Relaxed crystal structures

MgTaN2 (I41/amd), relaxed in r2SCAN+rVV10:
{"group": "I4_1/amd", "origin": 2, "cell": {"a": 4.281, "c": 8.821}, "sites": [["Mg", "4a", 0, 0.75, 0.125], ["Ta", "4b", 0, 0.25, 0.375], ["N", "8e", 0, 0.25, 0.1233]]}

BaTaN2 (P4/nmm), relaxed in r2SCAN+rVV10:
{"group": "P4/nmm", "origin": 2, "cell": {"a": 4.063, "c": 8.206}, "sites": [["Ba", "2c", 0.25, 0.25, 0.8519], ["Ta", "2c", 0.25, 0.25, 0.4232], ["N", "2b", 0.75, 0.25, 0.5], ["N", "2c", 0.25, 0.25, 0.1971]]}

BaTaN2 (P21/m), relaxed in r2SCAN+rVV10:
{"group": "P2_1/m", "cell": {"a": 3.79, "b": 4.273, "c": 8.206, "beta": 93.47}, "sites": [["Ba", "2e", 0.233, 0.25, 0.3458], ["Ta", "2e", 0.2654, 0.25, 0.9232], ["N", "2e", 0.2649, 0.25, 0.6946], ["N", "2e", 0.7768, 0.25, 0.0408]]}

TaNb2Bi (P4/nmm), relaxed in r2SCAN+rVV10:
{"group": "P4/nmm", "origin": 2, "cell": {"a": 3.418, "c": 14.435}, "sites": [["Bi", "2c", 0.25, 0.25, 0.1103], ["Nb", "2c", 0.25, 0.25, 0.7679], ["Ta", "2c", 0.25, 0.25, 0.3351], ["Nb", "2c", 0.25, 0.25, 0.5553]]}

TaNb2Pb (P4/nmm), relaxed in r2SCAN+rVV10:
{"group": "P4/nmm", "origin": 2, "cell": {"a": 3.338, "c": 14.912}, "sites": [["Pb", "2c", 0.25, 0.25, 0.1007], ["Nb", "2c", 0.25, 0.25, 0.7654], ["Ta", "2c", 0.25, 0.25, 0.3367], ["Nb", "2c", 0.25, 0.25, 0.5562]]}

TaNb2Sn (P4/nmm), relaxed in r2SCAN+rVV10:
{"group": "P4/nmm", "origin": 2, "cell": {"a": 3.468, "c": 12.572}, "sites": [["Sn", "2c", 0.25, 0.25, 0.0725], ["Nb", "2c", 0.25, 0.25, 0.8063], ["Ta", "2c", 0.25, 0.25, 0.314], ["Nb", "2c", 0.25, 0.25, 0.562]]}

TaNb2Sb (P4/nmm), relaxed in r2SCAN+rVV10:
{"group": "P4/nmm", "origin": 2, "cell": {"a": 3.439, "c": 13.176}, "sites": [["Sb", "2c", 0.25, 0.25, 0.092], ["Nb", "2c", 0.25, 0.25, 0.8007], ["Ta", "2c", 0.25, 0.25, 0.3216], ["Nb", "2c", 0.25, 0.25, 0.5601]]}

Hf2TaBi (P4/nmm), relaxed in r2SCAN:
{"group": "P4/nmm", "origin": 2, "cell": {"a": 3.697, "c": 13.884}, "sites": [["Bi", "2c", 0.25, 0.25, 0.1117], ["Hf", "2c", 0.25, 0.25, 0.7782], ["Hf", "2c", 0.25, 0.25, 0.3437], ["Ta", "2c", 0.25, 0.25, 0.5509]]}

SrTaN2 (P21/m), relaxed in r2SCAN+rVV10:
{"group": "P2_1/m", "cell": {"a": 3.685, "b": 4.171, "c": 7.965, "beta": 94.88}, "sites": [["Sr", "2e", 0.222, 0.25, 0.3469], ["Ta", "2e", 0.2769, 0.25, 0.9138], ["N", "2e", 0.2809, 0.25, 0.6744], ["N", "2e", 0.796, 0.25, 0.0487]]}

TaNb2Bi (I4/mmm), relaxed in r2SCAN:
{"group": "I4/mmm", "cell": {"a": 3.414, "c": 30.451}, "sites": [["Bi", "4e", 0, 0, 0.0627], ["Nb", "4e", 0, 0, 0.3775], ["Ta", "4e", 0, 0, 0.1713], ["Nb", "4e", 0, 0, 0.2766]]}

MgTaNb2 (Cmme), relaxed in r2SCAN:
{"group": "Cmme", "cell": {"a": 3.346, "b": 4.703, "c": 19.039}, "sites": [["Mg", "4g", 0, 0.25, 0.0683], ["Ta", "4g", 0, 0.25, 0.3183], ["Nb", "4g", 0, 0.25, 0.5609], ["Nb", "4g", 0, 0.25, 0.8006]]}

MgTaNb2 (P4/nmm), relaxed in r2SCAN+rVV10:
{"group": "P4/nmm", "origin": 2, "cell": {"a": 3.333, "c": 13.572}, "sites": [["Mg", "2c", 0.25, 0.25, 0.0707], ["Nb", "2c", 0.25, 0.25, 0.7894], ["Ta", "2c", 0.25, 0.25, 0.3198], ["Nb", "2c", 0.25, 0.25, 0.5622]]}

LiTaNb2 (Cmme), relaxed in r2SCAN:
{"group": "Cmme", "cell": {"a": 3.308, "b": 4.495, "c": 19.731}, "sites": [["Li", "4g", 0, 0.25, 0.0662], ["Ta", "4g", 0, 0.25, 0.317], ["Nb", "4g", 0, 0.25, 0.5621], ["Nb", "4g", 0, 0.25, 0.8017]]}

NaTaN2 (Pmmn), relaxed in r2SCAN+rVV10:
{"group": "Pmmn", "origin": 2, "cell": {"a": 3.115, "b": 4.251, "c": 7.048}, "sites": [["Na", "2a", 0.25, 0.25, 0.0963], ["Ta", "2a", 0.25, 0.25, 0.6345], ["N", "2b", 0.25, 0.75, 0.1906], ["N", "2b", 0.25, 0.75, 0.5914]]}

NaTaN2 (Pna21), relaxed in r2SCAN+rVV10:
{"group": "Pna2_1", "cell": {"a": 5.924, "b": 7.473, "c": 5.531}, "sites": [["Na", "4a", 0.4288, 0.1209, 0.495], ["Ta", "4a", 0.0672, 0.126, 0.0114], ["N", "4a", 0.0434, 0.0877, 0.3544], ["N", "4a", 0.3831, 0.1668, 0.9351]]}
